Relaxed structures: BaAu3In3

In BaAu3In3, a fraction x of the In atoms was replaced by Tl. Every composition used one cell of 14 atoms with 6 of these sites, and the atoms and the lattice relaxed.

BaAu3In3 (Pmmn), relaxed in PBEsol (our DFT code):
{"group": "Pmmn", "origin": 2, "cell": {"a": 4.62, "b": 7.763, "c": 9.184}, "sites": [["Au", "2b", 0.25, 0.75, 0.5527], ["Au", "4e", 0.25, 0.0273, 0.0872], ["Ba", "2a", 0.25, 0.25, 0.7687], ["In", "2b", 0.25, 0.75, 0.868], ["In", "4e", 0.25, 0.0535, 0.3855]]}

BaAu3In3 (Pmmn), relaxed in r2SCAN+D3(BJ)-ATM (our DFT code):
{"group": "Pmmn", "origin": 2, "cell": {"a": 4.645, "b": 7.825, "c": 9.223}, "sites": [["Au", "2b", 0.25, 0.75, 0.5531], ["Au", "4e", 0.25, 0.0241, 0.0893], ["Ba", "2a", 0.25, 0.25, 0.7691], ["In", "2b", 0.25, 0.75, 0.8681], ["In", "4e", 0.25, 0.0543, 0.3869]]}

BaAu3In3 (Pmmn), relaxed in HSE06 (our DFT code):
{"group": "Pmmn", "origin": 2, "cell": {"a": 4.674, "b": 7.883, "c": 9.27}, "sites": [["Au", "2b", 0.25, 0.75, 0.5504], ["Au", "4e", 0.25, 0.0244, 0.0882], ["Ba", "2a", 0.25, 0.25, 0.7682], ["In", "2b", 0.25, 0.75, 0.8665], ["In", "4e", 0.25, 0.0557, 0.3862]]}

BaAu3In3 (Pmmn), relaxed in HISS (our DFT code):
{"group": "Pmmn", "origin": 2, "cell": {"a": 4.662, "b": 7.85, "c": 9.24}, "sites": [["Au", "2b", 0.25, 0.75, 0.5502], ["Au", "4e", 0.25, 0.0258, 0.0879], ["Ba", "2a", 0.25, 0.25, 0.7671], ["In", "2b", 0.25, 0.75, 0.8668], ["In", "4e", 0.25, 0.0565, 0.3864]]}

BaAu3In3 (Pmmn), relaxed in optB88-vdW (SIESTA):
{"group": "Pmmn", "origin": 2, "cell": {"a": 4.736, "b": 7.942, "c": 9.425}, "sites": [["Au", "2b", 0.25, 0.75, 0.5512], ["Au", "4e", 0.25, 0.0242, 0.0883], ["Ba", "2a", 0.25, 0.25, 0.7694], ["In", "2b", 0.25, 0.75, 0.8663], ["In", "4e", 0.25, 0.053, 0.385]]}

BaAu3TlIn2 (Pm), relaxed in PBEsol (our DFT code):
{"group": "Pm", "cell": {"a": 7.843, "b": 4.658, "c": 9.242, "beta": 90.13}, "sites": [["Au", "1a", 0.2443, 0, 0.0867], ["Au", "1a", 0.4951, 0, 0.5475], ["Au", "1a", 0.7547, 0, 0.0896], ["Au", "1b", 0.0078, 0.5, 0.447], ["Au", "1b", 0.2864, 0.5, 0.9081], ["Au", "1b", 0.7068, 0.5, 0.9198], ["Ba", "1a", 0.9988, 0, 0.7774], ["Ba", "1b", 0.499, 0.5, 0.2383], ["In", "1a", 0.1945, 0, 0.3828], ["In", "1a", 0.4977, 0, 0.86], ["In", "1a", 0.8066, 0, 0.3849], ["In", "1b", 0.3044, 0.5, 0.6132], ["Tl", "1b", 0.0007, 0.5, 0.1279], ["Tl", "1b", 0.7032, 0.5, 0.6167]]}

BaAu3TlIn2 (Pm), relaxed in r2SCAN+D3(BJ)-ATM (our DFT code):
{"group": "Pm", "cell": {"a": 7.909, "b": 4.689, "c": 9.294, "beta": 90.14}, "sites": [["Au", "1a", 0.2482, 0, 0.0889], ["Au", "1a", 0.4947, 0, 0.5487], ["Au", "1a", 0.7511, 0, 0.0915], ["Au", "1b", 0.0087, 0.5, 0.4465], ["Au", "1b", 0.2836, 0.5, 0.9047], ["Au", "1b", 0.7082, 0.5, 0.9183], ["Ba", "1a", 0.998, 0, 0.7775], ["Ba", "1b", 0.4993, 0.5, 0.2387], ["In", "1a", 0.1942, 0, 0.3843], ["In", "1a", 0.4969, 0, 0.8609], ["In", "1a", 0.8076, 0, 0.3857], ["In", "1b", 0.3052, 0.5, 0.6114], ["Tl", "1b", 0.0012, 0.5, 0.1275], ["Tl", "1b", 0.7032, 0.5, 0.6154]]}

Ba2Au6Tl3In3 (Pm), relaxed in PBEsol (our DFT code):
{"group": "Pm", "cell": {"a": 7.943, "b": 4.649, "c": 9.264, "beta": 90.16}, "sites": [["Au", "1a", 0.2341, 0, 0.9059], ["Au", "1a", 0.4934, 0, 0.4517], ["Au", "1a", 0.7699, 0, 0.9197], ["Au", "1b", 0.0059, 0.5, 0.5375], ["Au", "1b", 0.2639, 0.5, 0.0902], ["Au", "1b", 0.7355, 0.5, 0.0944], ["Ba", "1a", 0.001, 0, 0.2303], ["Ba", "1b", 0.5018, 0.5, 0.7727], ["In", "1a", 0.1943, 0, 0.6115], ["In", "1b", 0.3071, 0.5, 0.3852], ["In", "1b", 0.6932, 0.5, 0.3882], ["Tl", "1a", 0.4977, 0, 0.1362], ["Tl", "1a", 0.8017, 0, 0.6167], ["Tl", "1b", 0.0006, 0.5, 0.8599]]}

Ba2Au6Tl3In3 (Pm), relaxed in r2SCAN+D3(BJ)-ATM (our DFT code):
{"group": "Pm", "cell": {"a": 8.015, "b": 4.689, "c": 9.318, "beta": 90.26}, "sites": [["Au", "1a", 0.2376, 0, 0.902], ["Au", "1a", 0.4931, 0, 0.4506], ["Au", "1a", 0.7667, 0, 0.9191], ["Au", "1b", 0.0068, 0.5, 0.537], ["Au", "1b", 0.2602, 0.5, 0.0931], ["Au", "1b", 0.7378, 0.5, 0.0974], ["Ba", "1a", 0.0007, 0, 0.2306], ["Ba", "1b", 0.5027, 0.5, 0.7722], ["In", "1a", 0.1941, 0, 0.6089], ["In", "1b", 0.3079, 0.5, 0.3872], ["In", "1b", 0.6926, 0.5, 0.39], ["Tl", "1a", 0.4965, 0, 0.1355], ["Tl", "1a", 0.8026, 0, 0.616], ["Tl", "1b", 0.0009, 0.5, 0.8604]]}

Ba2Au6Tl3In3 (Pm), relaxed in HSE06 (our DFT code):
{"group": "Pm", "cell": {"a": 8.049, "b": 4.729, "c": 9.362, "beta": 90.35}, "sites": [["Au", "1a", 0.2377, 0, 0.9037], ["Au", "1a", 0.4926, 0, 0.4518], ["Au", "1a", 0.7671, 0, 0.9187], ["Au", "1b", 0.006, 0.5, 0.5371], ["Au", "1b", 0.2613, 0.5, 0.0927], ["Au", "1b", 0.7377, 0.5, 0.0954], ["Ba", "1a", 0.0008, 0, 0.2317], ["Ba", "1b", 0.5022, 0.5, 0.7705], ["In", "1a", 0.1929, 0, 0.6101], ["In", "1b", 0.3078, 0.5, 0.3872], ["In", "1b", 0.6915, 0.5, 0.3886], ["Tl", "1a", 0.4977, 0, 0.1364], ["Tl", "1a", 0.8034, 0, 0.6159], ["Tl", "1b", 0.0014, 0.5, 0.8601]]}

Ba2Au6Tl3In3 (Pm), relaxed in HISS (our DFT code):
{"group": "Pm", "cell": {"a": 8.006, "b": 4.722, "c": 9.323, "beta": 90.29}, "sites": [["Au", "1a", 0.237, 0, 0.9038], ["Au", "1a", 0.4925, 0, 0.4506], ["Au", "1a", 0.7684, 0, 0.9177], ["Au", "1b", 0.0051, 0.5, 0.539], ["Au", "1b", 0.2627, 0.5, 0.0934], ["Au", "1b", 0.737, 0.5, 0.095], ["Ba", "1a", 0.0008, 0, 0.233], ["Ba", "1b", 0.5025, 0.5, 0.769], ["In", "1a", 0.1922, 0, 0.6102], ["In", "1b", 0.3077, 0.5, 0.3881], ["In", "1b", 0.6906, 0.5, 0.3883], ["Tl", "1a", 0.4981, 0, 0.1348], ["Tl", "1a", 0.8034, 0, 0.6151], ["Tl", "1b", 0.0021, 0.5, 0.862]]}

Ba2Au6Tl3In3 (Pm), relaxed in optB88-vdW (SIESTA):
{"group": "Pm", "cell": {"a": 8.262, "b": 4.723, "c": 9.515, "beta": 90.29}, "sites": [["Au", "1a", 0.237, 0, 0.9058], ["Au", "1a", 0.4933, 0, 0.4611], ["Au", "1a", 0.7654, 0, 0.9201], ["Au", "1b", 0.0074, 0.5, 0.5265], ["Au", "1b", 0.2604, 0.5, 0.0896], ["Au", "1b", 0.7372, 0.5, 0.0957], ["Ba", "1a", 0.0011, 0, 0.2286], ["Ba", "1b", 0.5014, 0.5, 0.7743], ["In", "1a", 0.194, 0, 0.612], ["In", "1b", 0.3094, 0.5, 0.3836], ["In", "1b", 0.6931, 0.5, 0.3886], ["Tl", "1a", 0.4977, 0, 0.1418], ["Tl", "1a", 0.8038, 0, 0.6173], ["Tl", "1b", 0.999, 0.5, 0.855]]}

Ba2Au6Tl5In (Pm), relaxed in PBEsol (our DFT code):
{"group": "Pm", "cell": {"a": 8.0, "b": 4.677, "c": 9.347, "beta": 90.28}, "sites": [["Au", "1a", 0.2291, 0, 0.9215], ["Au", "1a", 0.4923, 0, 0.448], ["Au", "1a", 0.7712, 0, 0.9154], ["Au", "1b", 0.0079, 0.5, 0.539], ["Au", "1b", 0.2631, 0.5, 0.0939], ["Au", "1b", 0.7332, 0.5, 0.0806], ["Ba", "1a", 0.9985, 0, 0.232], ["Ba", "1b", 0.499, 0.5, 0.7735], ["In", "1b", 0.3065, 0.5, 0.385], ["Tl", "1a", 0.1996, 0, 0.6208], ["Tl", "1a", 0.5008, 0, 0.1353], ["Tl", "1a", 0.8003, 0, 0.6152], ["Tl", "1b", 0.0012, 0.5, 0.8592], ["Tl", "1b", 0.6972, 0.5, 0.3807]]}

Ba2Au6Tl5In (Pm), relaxed in r2SCAN+D3(BJ)-ATM (our DFT code):
{"group": "Pm", "cell": {"a": 8.089, "b": 4.721, "c": 9.402, "beta": 90.46}, "sites": [["Au", "1a", 0.2345, 0, 0.9212], ["Au", "1a", 0.49, 0, 0.4479], ["Au", "1a", 0.767, 0, 0.9132], ["Au", "1b", 0.0091, 0.5, 0.5373], ["Au", "1b", 0.2587, 0.5, 0.0972], ["Au", "1b", 0.7379, 0.5, 0.0814], ["Ba", "1a", 0.9979, 0, 0.2327], ["Ba", "1b", 0.4993, 0.5, 0.7728], ["In", "1b", 0.307, 0.5, 0.3868], ["Tl", "1a", 0.1987, 0, 0.6205], ["Tl", "1a", 0.5021, 0, 0.1358], ["Tl", "1a", 0.8006, 0, 0.6133], ["Tl", "1b", 0.0016, 0.5, 0.8587], ["Tl", "1b", 0.6957, 0.5, 0.3813]]}

BaAu3Tl3 (Pmmn), relaxed in PBEsol (our DFT code) (doubtful: two programs disagree under PBEsol):
{"group": "Pmmn", "origin": 2, "cell": {"a": 4.682, "b": 8.048, "c": 9.384}, "sites": [["Au", "2b", 0.25, 0.75, 0.5469], ["Au", "4e", 0.25, 0.019, 0.0819], ["Ba", "2a", 0.25, 0.25, 0.771], ["Tl", "2b", 0.25, 0.75, 0.8621], ["Tl", "4e", 0.25, 0.0508, 0.3809]]}

BaAu3Tl3 (Pmmn), relaxed in r2SCAN+D3(BJ)-ATM (our DFT code):
{"group": "Pmmn", "origin": 2, "cell": {"a": 4.727, "b": 8.162, "c": 9.432}, "sites": [["Au", "2b", 0.25, 0.75, 0.5446], ["Au", "4e", 0.25, 0.0132, 0.0832], ["Ba", "2a", 0.25, 0.25, 0.7702], ["Tl", "2b", 0.25, 0.75, 0.8608], ["Tl", "4e", 0.25, 0.0519, 0.3819]]}

BaAu3Tl3 (Pmmn), relaxed in HSE06 (our DFT code):
{"group": "Pmmn", "origin": 2, "cell": {"a": 4.795, "b": 8.153, "c": 9.447}, "sites": [["Au", "2b", 0.25, 0.75, 0.5457], ["Au", "4e", 0.25, 0.0137, 0.0825], ["Ba", "2a", 0.25, 0.25, 0.7684], ["Tl", "2b", 0.25, 0.75, 0.8612], ["Tl", "4e", 0.25, 0.0531, 0.3819]]}

BaAu3Tl3 (Pmmn), relaxed in HISS (our DFT code):
{"group": "Pmmn", "origin": 2, "cell": {"a": 4.791, "b": 8.07, "c": 9.415}, "sites": [["Au", "2b", 0.25, 0.75, 0.5491], ["Au", "4e", 0.25, 0.0158, 0.0831], ["Ba", "2a", 0.25, 0.25, 0.7658], ["Tl", "2b", 0.25, 0.75, 0.8641], ["Tl", "4e", 0.25, 0.0532, 0.3821]]}
